Relaxed surfaces of Sc2ZrO (Cmmm)

Miller indices refer to the conventional cell with roughly a = 4.8 Å, b = 9.2 Å, c = 3.2 Å. A slab's termination, or an adsorbate's site, needn't be the most stable one. Unless it was free, the lattice is the bulk crystal's, which may come from another functional.

A (100) slab (4 O, 8 Sc and 4 Zr atoms), relaxed in r2SCAN:
16
Lattice="3.1949 0 0 0 9.1096 0 0 0 22.2629" pbc="T T F"
O 1.597 0 7.365
Sc 0 1.478 7.504
Sc 0 7.631 7.504
Zr 1.597 4.555 7.654
Zr 1.597 0 9.874
Sc 0 3.092 9.937
Sc 0 6.018 9.937
O 1.597 4.555 9.986
O 1.597 0 12.277
Sc 0 1.463 12.326
Sc 0 7.647 12.326
Zr 1.597 4.555 12.389
Zr 1.597 0 14.609
Sc 0 3.077 14.759
Sc 0 6.033 14.759
O 1.597 4.555 14.898

A (100) slab with F added as an adsorbate (1 F, 8 O, 16 Sc and 8 Zr atoms), relaxed in r2SCAN with the first 16 atoms held:
33
Lattice="6.3898 0 0 0 9.1096 0 0 0 22.2629" pbc="T T F"
O 1.597 0 6.115
O 4.792 0 6.115
Sc 0 1.478 6.254
Sc 3.195 1.478 6.254
Sc 0 7.631 6.254
Sc 3.195 7.631 6.254
Zr 1.597 4.555 6.404
Zr 4.792 4.555 6.404
Zr 1.597 0 8.624
Zr 4.792 0 8.624
Sc 0 3.092 8.687
Sc 3.195 3.092 8.687
O 1.597 4.555 8.736
O 4.792 4.555 8.736
Sc 0 6.018 8.687
Sc 3.195 6.018 8.687
O 4.791 0.002 11.021
O 1.598 9.103 11.035
Sc 3.196 1.479 11.061
Sc 6.388 1.479 11.061
Zr 4.791 4.543 11.14
Sc 0.005 7.643 11.073
Sc 3.19 7.642 11.076
Zr 1.599 4.523 11.163
Zr 4.796 0.013 13.311
Zr 1.595 0.143 13.349
Sc 3.198 6 13.49
Sc 6.383 6 13.488
Sc 0.001 3.021 13.602
Sc 3.195 3.021 13.597
O 4.791 4.535 13.644
O 1.595 4.603 13.662
F 1.602 1.977 14.637

A (100) slab with F added as an adsorbate (1 F, 8 O, 16 Sc and 8 Zr atoms), relaxed in r2SCAN with the first 16 atoms held:
33
Lattice="6.3898 0 0 0 9.1096 0 0 0 22.2629" pbc="T T F"
O 1.597 0 6.115
O 4.792 0 6.115
Sc 0 1.478 6.254
Sc 3.195 1.478 6.254
Sc 0 7.631 6.254
Sc 3.195 7.631 6.254
Zr 1.597 4.555 6.404
Zr 4.792 4.555 6.404
Zr 1.597 0 8.624
Zr 4.792 0 8.624
Sc 0 3.092 8.687
Sc 3.195 3.092 8.687
O 1.597 4.555 8.736
O 4.792 4.555 8.736
Sc 0 6.018 8.687
Sc 3.195 6.018 8.687
Sc 3.195 1.448 11.073
Sc 0 1.466 11.064
Zr 1.614 4.57 11.121
Zr 4.776 4.57 11.121
Sc 0 7.642 11.091
Sc 3.195 7.631 11.082
O 1.603 9.106 11.054
O 4.787 9.106 11.054
Zr 1.563 0.03 13.366
Zr 4.827 0.03 13.366
Sc 3.195 3.124 13.454
Sc 0 5.973 13.488
Sc 3.195 6.057 13.511
Sc 0 2.944 13.637
O 1.577 4.53 13.652
O 4.813 4.53 13.652
F 0 1.121 14.713

A (100) slab with N added as an adsorbate (1 N, 6 O, 12 Sc and 6 Zr atoms), relaxed in RPBE with the first 16 atoms held:
25
Lattice="6.4502 0 0 0 9.1635 0 0 0 19.9395" pbc="T T F"
O 1.613 0 6.11
O 4.838 0 6.11
Sc 0 1.498 6.268
Sc 3.225 1.498 6.268
Sc 0 7.666 6.268
Sc 3.225 7.666 6.268
Zr 1.613 4.582 6.393
Zr 4.838 4.582 6.393
Zr 1.613 0 8.72
Zr 4.838 0 8.72
Sc 0 3.097 8.72
Sc 3.225 3.097 8.72
O 1.613 4.582 8.72
O 4.838 4.582 8.72
Sc 0 6.067 8.72
Sc 3.225 6.067 8.72
Zr 1.623 4.581 11.05
Zr 4.828 4.581 11.05
Sc 3.225 7.682 11.144
Sc 0 1.498 11.162
Sc 3.225 1.497 11.215
Sc 0 7.689 11.277
O 1.623 0 11.39
O 4.827 0 11.39
N 0 5.693 11.64

A (100) slab with N added as an adsorbate (1 N, 6 O, 12 Sc and 6 Zr atoms), relaxed in RPBE with the first 16 atoms held:
25
Lattice="6.4502 0 0 0 9.1635 0 0 0 19.9395" pbc="T T F"
O 1.613 0 6.11
O 4.838 0 6.11
Sc 0 1.498 6.268
Sc 3.225 1.498 6.268
Sc 0 7.666 6.268
Sc 3.225 7.666 6.268
Zr 1.613 4.582 6.393
Zr 4.838 4.582 6.393
Zr 1.613 0 8.72
Zr 4.838 0 8.72
Sc 0 3.097 8.72
Sc 3.225 3.097 8.72
O 1.613 4.582 8.72
O 4.838 4.582 8.72
Sc 0 6.067 8.72
Sc 3.225 6.067 8.72
Zr 1.613 4.541 11.008
Zr 4.838 4.702 11.084
Sc 0.021 1.432 11.168
Sc 3.204 1.432 11.168
O 4.838 0.074 11.33
O 1.613 0.046 11.423
Sc 3.327 7.556 11.411
Sc 6.349 7.556 11.411
N 4.838 6.394 12.158

A (100) slab (4 O, 8 Sc and 4 Zr atoms), relaxed in RPBE:
16
Lattice="3.2251 0 0 0 9.1635 0 0 0 22.4092" pbc="T T F"
O 1.613 0 7.335
Sc 0 1.496 7.503
Sc 0 7.668 7.503
Zr 1.613 4.582 7.68
Zr 1.613 0 9.916
Sc 0 3.101 9.987
O 1.613 4.582 10.041
Sc 0 6.062 9.987
O 1.613 0 12.368
Sc 0 1.481 12.422
Sc 0 7.683 12.422
Zr 1.613 4.582 12.493
Zr 1.613 0 14.729
Sc 0 3.086 14.906
Sc 0 6.077 14.906
O 1.613 4.582 15.074

A (100) slab with H added as an adsorbate (1 H, 8 O, 16 Sc and 8 Zr atoms), relaxed in RPBE with the first 16 atoms held:
33
Lattice="6.4502 0 0 0 9.1635 0 0 0 22.4092" pbc="T T F"
O 1.613 0 6.085
O 4.838 0 6.085
Sc 0 1.496 6.253
Sc 3.225 1.496 6.253
Sc 0 7.668 6.253
Sc 3.225 7.668 6.253
Zr 1.613 4.582 6.43
Zr 4.838 4.582 6.43
Zr 1.613 0 8.666
Zr 4.838 0 8.666
Sc 0 3.101 8.737
Sc 3.225 3.101 8.737
Sc 0 6.062 8.737
Sc 3.225 6.062 8.737
O 1.613 4.582 8.791
O 4.838 4.582 8.791
O 4.838 0.002 11.125
O 1.613 9.159 11.139
Sc 3.226 1.491 11.157
Sc 6.449 1.491 11.157
Zr 4.838 4.555 11.242
Sc 0.003 7.679 11.178
Sc 3.222 7.679 11.178
Zr 1.613 4.562 11.256
Zr 4.838 0.016 13.452
Zr 1.613 0.14 13.489
Sc 3.231 6.023 13.626
Sc 6.444 6.023 13.626
Sc 0.023 3.019 13.718
Sc 3.202 3.019 13.718
O 4.838 4.54 13.812
O 1.613 4.597 13.836
H 1.613 1.901 14.631

A (100) slab with H added as an adsorbate (1 H, 8 O, 16 Sc and 8 Zr atoms), relaxed in RPBE with the first 16 atoms held:
33
Lattice="6.4502 0 0 0 9.1635 0 0 0 22.4092" pbc="T T F"
O 1.613 0 6.085
O 4.838 0 6.085
Sc 0 1.496 6.253
Sc 3.225 1.496 6.253
Sc 0 7.668 6.253
Sc 3.225 7.668 6.253
Zr 1.613 4.582 6.43
Zr 4.838 4.582 6.43
Zr 1.613 0 8.666
Zr 4.838 0 8.666
Sc 0 3.101 8.737
Sc 3.225 3.101 8.737
Sc 0 6.062 8.737
Sc 3.225 6.062 8.737
O 1.613 4.582 8.791
O 4.838 4.582 8.791
Sc 0 1.479 11.139
O 1.631 9.161 11.15
O 4.819 9.161 11.15
Sc 3.225 1.482 11.177
Zr 1.622 4.577 11.234
Zr 4.828 4.577 11.234
Sc 0 7.683 11.175
Sc 3.225 7.667 11.182
Zr 1.521 0.047 13.492
Zr 4.929 0.047 13.492
Sc 0 6.029 13.634
Sc 3.225 6.06 13.641
Sc 0 2.982 13.698
Sc 3.225 3.1 13.655
O 1.601 4.564 13.832
O 4.849 4.564 13.832
H 0 1.026 14.663
